Relaxed structures from a DFT study of interstitial H in amorphous In-Ga-Zn oxide (In:Ga:Zn = 3:1:2)

They can include metastable forms and reference structures, such as a clean host or a free molecule. Learned potentials proposed many of the starting structures, and made any amorphous part.

A periodic cell (Ga12HIn36O96Zn24, charge +1), relaxed in r2SCAN:
169
Lattice="12.8724 0 0 0 12.8724 0 0 0 12.8724" pbc="T T T"
O 8.399 9.399 0.038
O 0.72 3.014 0.117
O 4.557 2.177 0.242
O 8.889 5.173 0.366
In 1.806 7.542 0.439
Zn 8.115 11.424 0.369
O 3.839 10.599 0.52
In 2.356 11.954 0.525
In 11.593 11.826 0.558
Zn 2.435 2.085 0.658
Ga 11.902 2.457 0.898
O 11.993 5.029 1.064
In 5.78 0.806 1.159
Zn 8.469 2.45 1.195
O 7.46 7.212 1.324
Ga 11.946 8.583 1.406
O 12.142 0.674 1.537
In 4.726 4.002 1.537
Ga 0.932 4.529 1.518
Ga 5.057 7.466 1.496
O 10.427 7.53 1.604
Zn 10.267 5.012 1.765
Ga 7.516 5.464 1.843
O 3.265 7.252 1.812
O 2.655 3.728 1.902
O 7.065 3.707 1.912
O 2.289 0.566 2.042
O 10.209 2.933 1.977
In 7.605 9.155 2.028
O 7.267 11.146 2.016
O 0.765 8.437 2.14
O 11.531 10.265 2.106
O 7.533 1.133 2.299
O 5.577 5.827 2.337
Zn 4.607 10.582 2.255
O 5.593 8.872 2.588
O 12.796 2.951 2.651
O 5.031 12.459 2.724
O 4.96 2.398 3.01
O 8.938 5.515 3.205
O 1.149 5.571 3.166
In 0.523 0.878 3.342
In 2.221 7.966 3.515
Ga 11.142 2.909 3.56
O 3.349 9.894 3.633
In 7.109 12.405 3.631
In 3.673 0.916 3.659
In 9.807 7.395 3.685
In 6.895 2.696 3.754
O 8.719 9.111 3.787
Zn 2.348 3.998 4.013
In 12.35 10.018 4.106
O 0.776 11.775 4.092
Zn 5.471 5.921 4.304
O 11.684 7.76 4.375
O 11.572 1.43 4.635
O 2.074 1.985 4.604
In 5.049 8.979 4.693
O 8.886 11.934 4.694
O 8.886 2.664 4.777
O 11.152 4.314 4.821
O 4.026 4.673 4.777
In 12.753 5.894 4.789
O 3.682 7.303 4.839
O 6.412 10.7 4.868
O 6.752 4.386 5.103
O 6.411 7.436 5.076
O 1.085 8.99 5.102
Ga 8.226 10.276 5.102
O 6.661 0.993 5.172
In 2.336 10.834 5.241
Zn 10.595 12.66 5.193
In 8.853 4.748 5.309
O 3.589 12.656 5.492
O 1.627 5.053 5.796
O 9.267 6.774 5.759
O 11.473 11.047 5.813
Ga 8.128 1.552 6.131
Zn 5.164 3.791 6.072
Ga 3.194 6.014 6.086
Zn 5.22 11.687 6.16
O 4.111 10.05 6.332
In 10.944 2.682 6.381
O 9.779 0.925 6.698
In 2.578 1.32 6.669
O 12.634 6.52 6.84
In 7.545 7.513 6.769
O 8.448 9.616 6.809
Zn 10.806 7.148 6.867
O 4.49 2.385 7.154
In 0.702 8.46 7.197
Zn 10.229 10.31 7.229
O 1.484 10.599 7.247
O 0.425 0.775 7.308
O 9.419 3.964 7.267
O 4.397 5.252 7.359
O 2.625 7.411 7.443
Zn 0.923 5.021 7.642
Zn 4.228 8.638 7.623
O 11.444 8.88 7.65
O 12.27 3.669 7.657
O 7.414 2.157 7.758
O 1.927 2.965 7.837
In 12.687 11.72 7.807
O 6.241 11.979 7.762
O 6.149 8.445 8.019
O 7.464 5.775 8.054
In 5.639 1.036 8.268
Ga 0.338 2.225 8.44
O 3.385 0.31 8.486
Ga 7.764 3.871 8.482
O 10.743 11.747 8.491
Zn 9.674 0.635 8.607
In 7.122 10.276 8.594
In 3.635 3.794 8.714
Zn 5.676 5.857 8.706
O 10.234 6.519 8.66
In 2.857 11.183 8.902
In 10.8 4.447 9.038
O 10.762 2.15 9.203
O 5.954 3.938 9.414
O 2.026 5.238 9.379
O 3.527 9.247 9.352
O 0.481 8.181 9.454
In 2.429 7.311 9.662
In 11.048 8.217 9.672
O 8.837 9.685 9.697
O 0.906 11.391 9.74
Zn 8.613 6.338 9.761
H 5.014 7.738 9.775
O 8.523 12.719 9.906
O 8.863 4.308 9.984
O 4.659 6.863 10.018
O 5.535 1.126 10.348
O 0.446 2.049 10.257
Zn 3.408 0.932 10.513
O 12.28 4.702 10.516
O 6.113 10.228 10.546
O 3.337 3.003 10.625
In 10.065 11.366 10.553
Ga 11.491 1.789 10.844
O 3.715 11.637 10.819
O 11.371 9.822 10.918
Zn 5.601 12.077 11.008
Zn 0.742 12.836 11.042
In 1.36 3.92 11.089
O 7.548 7.149 11.092
In 0.546 9.669 11.101
O 11.703 0.014 11.234
Zn 7.57 9.14 11.185
Zn 7.856 0.85 11.305
O 10.399 6.906 11.27
In 5.528 3.083 11.37
In 4.211 9.609 11.523
O 2.346 8.514 11.556
Zn 5.834 6.461 11.729
Zn 9.086 3.812 11.848
O 2.223 0.687 12.063
In 12.099 6.022 12.111
O 7.652 2.481 12.211
O 10.75 2.672 12.253
O 5.361 4.812 12.512
O 6.694 12.594 12.499
O 1.379 5.577 12.634
O 5.167 8.047 12.622
O 12.67 8.05 12.612
O 9.734 11.985 12.576
O 0.596 11.117 12.695
In 9.045 7.324 12.772

A periodic cell (Ga12HIn36O96Zn24, charge +1), relaxed in HSE06:
169
Lattice="12.8724 0 0 0 12.8724 0 0 0 12.8724" pbc="T T T"
O 8.363 9.379 0.04
O 0.706 3.006 0.11
O 4.589 2.164 0.243
O 8.883 5.177 0.368
In 1.807 7.506 0.431
Zn 8.13 11.409 0.362
O 3.837 10.611 0.52
In 2.363 11.96 0.508
In 11.617 11.795 0.597
Zn 2.433 2.079 0.659
Ga 11.899 2.424 0.897
In 5.802 0.793 1.145
O 11.992 5.04 1.071
Zn 8.46 2.461 1.205
O 7.456 7.211 1.327
Ga 11.959 8.55 1.431
In 4.737 3.99 1.529
Ga 0.924 4.498 1.512
Ga 5.051 7.465 1.5
O 12.141 0.649 1.55
O 10.416 7.541 1.606
Zn 10.26 4.996 1.758
Ga 7.519 5.469 1.845
O 3.261 7.281 1.815
O 2.671 3.72 1.861
O 7.068 3.716 1.933
O 2.291 0.548 2.042
O 10.215 2.925 1.98
In 7.592 9.152 2.024
O 7.281 11.145 2.019
O 0.773 8.344 2.133
O 11.588 10.239 2.14
Zn 4.622 10.6 2.249
O 7.522 1.14 2.3
O 5.57 5.825 2.328
O 12.797 2.911 2.634
O 5.587 8.875 2.59
O 5.046 12.482 2.714
O 4.948 2.422 3.037
O 1.125 5.474 3.168
O 8.939 5.528 3.208
In 0.531 0.873 3.348
In 2.253 8.054 3.503
In 3.677 0.921 3.648
Ga 11.16 2.904 3.553
O 3.359 9.936 3.641
In 7.13 12.408 3.625
In 9.809 7.397 3.684
In 6.884 2.694 3.758
O 8.691 9.084 3.783
Zn 2.348 4.002 4.007
In 12.343 10.047 4.141
O 0.777 11.791 4.12
Zn 5.474 5.919 4.295
O 11.684 7.738 4.36
O 11.569 1.44 4.645
O 2.082 1.975 4.598
In 5.053 8.991 4.693
O 8.899 11.913 4.663
O 8.872 2.686 4.782
O 11.155 4.313 4.803
O 4.015 4.703 4.786
In 12.761 5.894 4.771
O 3.658 7.34 4.839
O 6.418 10.707 4.861
O 6.742 4.378 5.104
O 6.378 7.438 5.103
O 1.08 9.023 5.091
Ga 8.229 10.27 5.09
O 6.685 0.991 5.16
Zn 10.58 12.668 5.214
In 8.834 4.758 5.298
In 2.339 10.856 5.256
O 3.588 12.672 5.486
O 1.627 5.076 5.799
O 9.25 6.773 5.762
O 11.462 11.046 5.822
Ga 8.118 1.589 6.141
Zn 5.139 3.804 6.078
Ga 3.188 6.032 6.075
Zn 5.227 11.695 6.152
O 4.114 10.061 6.316
In 10.919 2.713 6.356
O 9.765 0.954 6.697
In 2.578 1.317 6.673
O 12.638 6.53 6.814
In 7.536 7.527 6.768
O 8.448 9.615 6.795
Zn 10.802 7.133 6.864
O 4.477 2.386 7.168
In 0.705 8.456 7.179
O 0.455 0.752 7.334
O 9.407 3.975 7.256
Zn 10.232 10.289 7.26
O 1.484 10.594 7.257
O 4.372 5.253 7.369
O 2.619 7.426 7.443
O 12.258 3.66 7.641
Zn 0.911 5.023 7.628
Zn 4.215 8.666 7.625
O 11.457 8.86 7.65
O 7.384 2.187 7.75
O 1.915 2.959 7.827
In 12.7 11.712 7.822
O 6.225 11.995 7.775
O 6.145 8.471 8.004
O 7.464 5.8 8.065
In 5.631 1.05 8.276
Ga 0.326 2.222 8.431
O 3.386 0.3 8.492
Ga 7.761 3.891 8.482
O 10.766 11.745 8.49
Zn 9.72 0.634 8.605
In 7.092 10.287 8.594
In 3.604 3.798 8.707
Zn 5.667 5.845 8.703
O 10.268 6.497 8.671
In 2.847 11.188 8.928
In 10.806 4.428 9.039
O 10.791 2.161 9.204
O 5.958 3.945 9.422
O 2.018 5.244 9.38
O 3.512 9.256 9.358
O 0.501 8.169 9.451
In 2.436 7.312 9.651
In 11.147 8.148 9.666
O 8.786 9.756 9.693
Zn 8.635 6.335 9.767
H 5.015 7.744 9.761
O 0.909 11.378 9.754
O 8.585 12.758 9.932
O 8.876 4.303 9.973
O 4.659 6.875 10.008
O 0.448 2.064 10.248
O 5.547 1.129 10.349
Zn 3.408 0.942 10.51
O 12.273 4.714 10.52
O 3.335 3.014 10.615
O 6.079 10.213 10.551
In 10.079 11.353 10.552
Ga 11.501 1.792 10.847
O 11.39 9.799 10.841
O 3.706 11.634 10.835
Zn 5.592 12.065 11.018
In 1.345 3.925 11.084
O 7.559 7.145 11.096
In 0.547 9.66 11.115
Zn 0.728 12.826 11.053
O 11.697 0.023 11.233
Zn 7.563 9.138 11.168
Zn 7.823 0.873 11.284
O 10.407 6.911 11.285
In 5.519 3.093 11.367
In 4.198 9.602 11.533
O 2.338 8.503 11.56
Zn 5.833 6.465 11.729
Zn 9.083 3.813 11.843
O 2.22 0.686 12.06
In 12.092 6.014 12.127
O 7.649 2.496 12.214
O 10.754 2.664 12.256
O 5.361 4.807 12.51
O 6.713 12.588 12.492
O 1.369 5.562 12.627
O 5.145 8.037 12.626
O 12.669 8.045 12.618
O 9.794 11.868 12.595
O 0.603 11.115 12.699
In 9.041 7.328 12.775

A periodic cell (Ga12HIn36O96Zn24, charge -1), relaxed in r2SCAN:
169
Lattice="12.8724 0 0 0 12.8724 0 0 0 12.8724" pbc="T T T"
O 0.671 3.019 0.133
O 8.323 9.352 0.077
O 4.639 2.268 0.223
O 8.901 5.106 0.235
Zn 8.163 11.367 0.445
In 2.512 11.925 0.356
In 1.761 7.575 0.47
In 11.665 11.807 0.5
O 3.825 10.42 0.552
Zn 2.346 2.06 0.671
Ga 11.876 2.417 0.939
In 5.868 0.872 1.119
O 11.928 5.034 1.101
Ga 7.169 5.306 1.108
Zn 8.528 2.398 1.173
O 7.547 7.068 1.398
Ga 11.928 8.628 1.424
O 12.194 0.64 1.5
Ga 4.938 7.459 1.513
In 4.645 3.943 1.623
Ga 0.857 4.49 1.56
O 10.412 7.606 1.605
Zn 10.158 4.923 1.762
O 2.609 3.655 1.901
O 7.134 3.678 1.897
O 3.168 7.296 1.883
O 2.331 0.512 1.968
O 10.222 2.851 1.997
In 7.579 9.028 2.072
O 11.552 10.321 2.104
O 7.303 11.04 2.079
O 5.459 5.786 2.246
O 0.734 8.5 2.207
Zn 4.673 10.578 2.244
O 7.6 1.094 2.289
O 5.566 8.805 2.619
O 5.091 12.468 2.612
O 12.758 2.917 2.673
O 5.035 2.387 3.013
O 1.132 5.457 3.196
In 0.539 0.865 3.316
O 9.274 5.41 3.368
In 3.712 0.905 3.564
Ga 11.075 2.841 3.635
In 2.211 8.139 3.579
In 7.125 12.382 3.625
In 6.997 2.709 3.733
In 9.885 7.338 3.692
O 3.407 9.983 3.677
O 8.701 8.995 3.827
O 0.819 11.787 4.049
Zn 2.339 3.956 4.082
In 12.406 10.042 4.098
Zn 5.611 5.849 4.22
O 11.775 7.757 4.365
O 11.587 1.313 4.58
O 2.131 1.93 4.594
O 8.915 11.849 4.636
O 8.976 2.625 4.706
O 4.067 4.697 4.732
In 12.748 5.82 4.791
In 5.026 8.973 4.754
O 3.613 7.359 4.871
O 6.43 10.653 4.876
O 11.306 4.143 4.982
O 6.756 1.002 5.135
O 6.833 4.369 5.099
O 6.362 7.401 5.081
Ga 8.246 10.22 5.092
O 1.147 9.162 5.209
Zn 10.579 12.617 5.172
In 8.999 4.684 5.338
In 2.406 10.999 5.268
O 3.889 12.707 5.359
O 1.656 5.024 5.841
O 9.271 6.75 5.796
O 11.507 11.031 5.82
Ga 8.188 1.595 6.121
Zn 5.213 3.822 6.059
Ga 3.219 6.014 6.07
Zn 5.329 11.675 6.188
O 4.09 10.092 6.407
In 11.153 2.502 6.512
O 9.763 0.864 6.687
In 2.814 1.192 6.671
In 7.555 7.488 6.731
O 12.602 6.497 6.814
O 8.441 9.603 6.823
Zn 10.747 7.041 6.952
O 1.878 12.104 7.046
O 4.603 2.399 7.144
Zn 10.264 10.284 7.249
O 9.455 3.896 7.279
O 4.437 5.283 7.331
In 0.606 8.38 7.252
O 12.556 1.046 7.367
O 2.589 7.382 7.481
O 7.454 2.178 7.743
Zn 0.895 5.087 7.661
Zn 4.165 8.661 7.707
O 11.303 8.755 7.697
H 0.797 10.105 7.65
In 12.731 11.829 7.683
O 12.325 3.745 7.811
O 6.301 11.977 7.802
O 2.062 2.741 7.852
O 6.119 8.39 7.987
O 7.386 5.794 8.076
In 5.752 1.074 8.353
Ga 0.426 2.279 8.474
Ga 7.703 3.905 8.479
O 10.788 11.702 8.498
Zn 9.732 0.593 8.599
In 7.136 10.238 8.603
O 3.667 0.437 8.697
In 3.704 3.847 8.729
Zn 5.595 6.241 8.651
O 10.199 6.445 8.739
In 2.924 11.363 8.913
In 10.755 4.4 9.09
O 10.583 2.19 9.347
O 1.942 5.133 9.337
O 3.399 9.378 9.333
O 5.943 3.865 9.416
O 0.434 8.03 9.538
In 2.44 7.226 9.69
In 11.003 8.193 9.721
O 8.83 9.639 9.738
O 0.951 11.447 9.674
Zn 8.55 6.323 9.786
O 8.54 12.665 9.882
O 8.78 4.32 9.993
O 4.418 6.611 10.068
O 0.448 2.051 10.286
O 5.693 1.117 10.461
O 6.086 10.212 10.53
In 10.082 11.341 10.543
Zn 3.506 1.103 10.581
O 12.211 4.662 10.625
O 3.406 3.127 10.694
Ga 11.491 1.766 10.859
O 11.412 9.822 10.924
In 0.593 9.67 11.007
O 3.677 11.609 10.982
Zn 0.773 12.84 11.023
In 1.332 3.943 11.116
O 7.513 7.148 11.117
Zn 5.564 12.039 11.087
Zn 7.532 9.122 11.207
O 11.728 12.865 11.235
Zn 7.791 0.785 11.251
O 10.397 6.932 11.32
In 5.664 3.147 11.388
Zn 5.672 6.526 11.522
In 4.201 9.517 11.457
O 2.329 8.477 11.556
Zn 9.155 3.7 11.775
O 2.26 0.757 12.032
O 7.689 2.414 12.217
In 12.079 6.036 12.166
O 10.736 2.588 12.297
O 6.729 12.518 12.542
O 5.807 4.893 12.63
O 5.13 7.998 12.648
O 0.681 11.136 12.601
O 9.769 11.892 12.585
O 1.364 5.581 12.686
O 12.666 8.069 12.656
In 9.05 7.324 12.803

A periodic cell (Ga12HIn36O96Zn24, charge -1), relaxed in HSE06:
169
Lattice="12.8724 0 0 0 12.8724 0 0 0 12.8724" pbc="T T T"
O 0.648 3.017 0.128
O 8.29 9.333 0.077
O 4.685 2.266 0.22
O 8.898 5.112 0.239
Zn 8.167 11.348 0.43
In 2.498 11.934 0.373
In 1.756 7.552 0.456
O 3.848 10.476 0.539
In 11.684 11.787 0.53
Zn 2.315 2.053 0.678
Ga 11.867 2.395 0.947
In 5.884 0.855 1.101
O 11.929 5.046 1.118
Ga 7.157 5.307 1.092
Zn 8.516 2.418 1.18
O 7.534 7.064 1.391
Ga 11.938 8.599 1.447
O 12.191 0.622 1.514
Ga 4.931 7.458 1.512
In 4.649 3.928 1.615
Ga 0.85 4.472 1.559
O 10.398 7.617 1.611
Zn 10.15 4.925 1.766
O 2.618 3.653 1.858
O 7.134 3.694 1.912
O 3.163 7.322 1.872
O 2.327 0.506 1.979
O 10.223 2.853 2.004
In 7.562 9.025 2.064
O 11.604 10.299 2.135
O 7.292 11.038 2.069
O 5.439 5.778 2.232
O 0.74 8.42 2.199
Zn 4.693 10.588 2.238
O 7.586 1.103 2.283
O 5.561 8.8 2.622
O 5.1 12.493 2.603
O 12.755 2.889 2.666
O 5.019 2.414 3.041
O 1.114 5.388 3.209
In 0.539 0.863 3.328
O 9.298 5.423 3.388
In 3.719 0.912 3.557
Ga 11.085 2.842 3.634
In 2.23 8.189 3.561
In 7.14 12.382 3.612
In 6.987 2.707 3.731
In 9.879 7.348 3.702
O 3.416 10.005 3.675
O 8.672 8.977 3.815
Zn 2.333 3.958 4.095
In 12.405 10.073 4.125
O 0.826 11.8 4.065
Zn 5.613 5.838 4.209
O 11.767 7.734 4.363
O 11.578 1.316 4.583
O 2.136 1.922 4.587
O 8.924 11.83 4.598
O 8.96 2.645 4.711
O 4.053 4.723 4.745
In 12.748 5.821 4.787
In 5.021 8.972 4.757
O 3.58 7.385 4.876
O 6.431 10.653 4.862
O 11.311 4.135 4.982
O 6.775 0.999 5.116
O 6.821 4.356 5.101
O 6.326 7.393 5.104
Ga 8.244 10.214 5.08
O 1.14 9.182 5.191
Zn 10.558 12.622 5.188
In 8.984 4.694 5.334
In 2.412 11.003 5.271
O 3.882 12.71 5.349
O 9.24 6.752 5.816
O 11.507 11.038 5.83
O 1.65 5.042 5.851
Ga 8.175 1.625 6.123
Zn 5.187 3.823 6.059
Ga 3.212 6.03 6.071
Zn 5.328 11.662 6.177
O 4.084 10.089 6.393
In 11.144 2.508 6.497
O 9.744 0.886 6.687
In 2.808 1.17 6.66
In 7.52 7.497 6.745
O 12.604 6.514 6.8
O 8.463 9.614 6.802
Zn 10.74 7.049 6.949
O 1.872 12.101 7.046
O 4.578 2.389 7.149
In 0.625 8.38 7.241
O 9.45 3.896 7.271
O 4.384 5.238 7.348
Zn 10.271 10.263 7.279
O 12.516 1.035 7.375
O 2.598 7.394 7.489
H 0.823 10.099 7.648
O 7.415 2.209 7.727
Zn 0.875 5.1 7.659
Zn 4.197 8.677 7.737
O 11.327 8.744 7.712
In 12.733 11.824 7.677
O 2.023 2.692 7.83
O 12.313 3.742 7.802
O 6.302 11.997 7.793
O 6.146 8.487 7.95
O 7.394 5.804 8.081
In 5.739 1.073 8.34
Ga 0.388 2.267 8.473
Ga 7.741 3.913 8.463
O 10.812 11.698 8.503
Zn 9.787 0.589 8.598
In 7.133 10.266 8.592
O 3.668 0.429 8.693
In 3.628 3.786 8.701
Zn 5.587 6 8.732
O 10.235 6.432 8.75
In 2.916 11.372 8.924
In 10.769 4.393 9.095
O 1.936 5.123 9.338
O 3.391 9.401 9.342
O 10.612 2.202 9.354
O 5.95 3.925 9.421
O 0.471 8.017 9.538
In 2.464 7.224 9.68
In 11.106 8.129 9.724
O 8.798 9.706 9.734
O 0.956 11.445 9.677
Zn 8.573 6.326 9.786
O 8.606 12.702 9.909
O 8.802 4.32 9.981
O 4.436 6.66 10.064
O 0.444 2.063 10.283
O 5.711 1.139 10.44
O 6.069 10.214 10.531
In 10.098 11.323 10.544
Zn 3.514 1.084 10.594
O 12.209 4.678 10.633
O 3.401 3.115 10.676
Ga 11.495 1.767 10.873
O 11.443 9.803 10.858
In 0.61 9.672 11.005
O 3.688 11.638 10.971
Zn 0.762 12.831 11.034
In 1.315 3.947 11.115
O 7.531 7.15 11.118
Zn 5.581 12.04 11.079
Zn 7.785 0.817 11.233
Zn 7.531 9.125 11.184
O 11.726 0.002 11.256
O 10.406 6.939 11.336
In 5.661 3.162 11.377
Zn 5.679 6.561 11.534
In 4.194 9.538 11.46
O 2.33 8.485 11.563
Zn 9.156 3.712 11.773
O 2.252 0.748 12.044
O 7.689 2.441 12.21
In 12.07 6.028 12.19
O 10.734 2.586 12.306
O 6.755 12.529 12.526
O 5.804 4.898 12.618
O 0.684 11.131 12.608
O 9.819 11.78 12.601
O 1.354 5.569 12.68
O 5.113 8.018 12.655
O 12.661 8.057 12.663
In 9.045 7.331 12.806

A periodic cell (Ga12In36O96Zn24), relaxed in r2SCAN:
168
Lattice="12.8724 0 0 0 12.8724 0 0 0 12.8724" pbc="T T T"
O 0.695 3.055 0.133
O 8.345 9.384 0.08
O 4.612 2.287 0.231
O 8.902 5.132 0.234
Zn 8.157 11.405 0.447
In 2.48 11.953 0.384
In 1.767 7.616 0.478
O 3.81 10.461 0.548
In 11.651 11.841 0.519
Zn 2.355 2.084 0.663
Ga 11.885 2.464 0.932
In 5.827 0.88 1.149
O 11.922 5.033 1.087
Ga 7.167 5.329 1.105
Zn 8.51 2.41 1.164
O 7.55 7.092 1.399
Ga 11.925 8.674 1.439
O 12.211 0.68 1.484
Ga 4.93 7.478 1.524
In 4.643 3.961 1.634
Ga 0.86 4.529 1.564
O 10.432 7.62 1.612
Zn 10.154 4.939 1.764
O 2.602 3.69 1.939
O 7.125 3.7 1.897
O 3.158 7.311 1.886
O 2.332 0.549 1.976
O 10.212 2.866 1.986
In 7.567 9.057 2.062
O 11.533 10.361 2.114
O 7.297 11.068 2.075
O 7.583 1.109 2.288
O 5.457 5.808 2.251
O 0.716 8.578 2.277
Zn 4.628 10.579 2.257
O 5.557 8.828 2.624
O 5.066 12.463 2.65
O 12.756 2.956 2.677
O 5.032 2.382 3.009
O 1.123 5.544 3.192
In 0.534 0.881 3.312
O 9.288 5.437 3.375
In 3.703 0.917 3.595
Ga 11.062 2.853 3.625
In 2.176 8.073 3.605
In 7.122 12.393 3.631
In 7.001 2.722 3.729
In 9.884 7.37 3.694
O 3.361 9.938 3.679
O 8.687 9.014 3.819
O 0.833 11.781 4.024
Zn 2.344 3.972 4.075
In 12.42 10.05 4.113
Zn 5.627 5.848 4.223
O 11.764 7.801 4.419
O 11.587 1.327 4.565
O 2.116 1.93 4.616
O 8.916 11.862 4.648
O 8.979 2.646 4.711
O 4.076 4.693 4.732
In 12.726 5.812 4.797
In 5.018 8.971 4.752
O 3.604 7.35 4.867
O 6.424 10.664 4.882
O 11.297 4.151 4.98
O 6.752 1.019 5.138
O 6.835 4.375 5.105
O 6.346 7.402 5.103
Ga 8.238 10.23 5.095
Zn 10.572 12.647 5.152
In 8.998 4.715 5.34
In 2.411 10.986 5.253
O 1.119 9.195 5.374
O 3.84 12.705 5.407
O 1.657 5.041 5.829
O 9.271 6.789 5.801
O 11.55 11.095 5.845
Ga 8.19 1.606 6.116
Zn 5.217 3.81 6.058
Ga 3.238 6.005 6.068
Zn 5.316 11.661 6.203
O 4.098 10.078 6.404
In 11.151 2.532 6.511
O 9.774 0.892 6.69
In 2.768 1.185 6.688
In 7.546 7.497 6.75
O 12.571 6.467 6.821
O 8.489 9.631 6.825
Zn 10.763 7.155 6.922
O 4.588 2.395 7.149
O 1.789 11.895 7.077
Zn 10.277 10.334 7.21
O 12.625 1.106 7.316
O 9.459 3.933 7.285
O 4.432 5.258 7.334
In 0.648 8.3 7.258
O 2.633 7.393 7.471
Zn 0.916 5.082 7.656
Zn 4.249 8.657 7.725
O 11.441 8.871 7.688
In 12.667 11.928 7.693
O 7.469 2.177 7.756
O 2.042 2.766 7.837
O 12.316 3.783 7.807
O 6.303 11.996 7.802
O 6.183 8.469 7.994
O 7.398 5.793 8.069
In 5.738 1.078 8.336
Ga 0.408 2.33 8.49
Ga 7.75 3.907 8.469
O 10.756 11.747 8.497
Zn 9.669 0.653 8.609
In 7.176 10.278 8.611
O 3.601 0.43 8.652
In 3.68 3.826 8.72
Zn 5.614 6.055 8.727
O 10.169 6.559 8.709
In 2.918 11.34 8.918
In 10.77 4.488 9.074
O 10.607 2.222 9.313
O 1.953 5.16 9.336
O 3.441 9.372 9.332
O 5.962 3.917 9.418
O 0.541 8.152 9.426
O 0.902 11.392 9.612
In 2.493 7.252 9.685
In 10.861 8.317 9.705
O 8.885 9.643 9.743
Zn 8.526 6.352 9.774
O 8.513 12.675 9.888
O 8.815 4.362 9.985
O 4.454 6.636 10.076
O 0.452 2.083 10.29
O 5.648 1.142 10.439
O 6.116 10.249 10.537
Zn 3.485 1.102 10.569
O 12.22 4.723 10.608
In 10.1 11.407 10.56
O 3.402 3.133 10.688
Ga 11.495 1.8 10.842
O 11.413 9.861 10.939
In 0.586 9.668 11.011
O 3.676 11.624 10.954
Zn 0.759 12.802 11.01
In 1.332 3.981 11.121
O 7.525 7.178 11.128
Zn 5.563 12.066 11.084
O 11.719 0.019 11.199
Zn 7.539 9.148 11.22
Zn 7.781 0.806 11.266
O 10.413 6.99 11.314
In 5.647 3.166 11.389
Zn 5.687 6.561 11.547
In 4.211 9.546 11.464
O 2.332 8.499 11.556
Zn 9.164 3.73 11.772
O 2.234 0.753 12.017
O 7.687 2.45 12.196
In 12.074 6.074 12.172
O 10.752 2.624 12.282
O 5.801 4.913 12.634
O 0.662 11.173 12.579
O 9.759 11.957 12.593
O 6.706 12.558 12.551
O 1.357 5.622 12.693
O 5.13 8.034 12.663
O 12.685 8.113 12.681
In 9.061 7.346 12.81
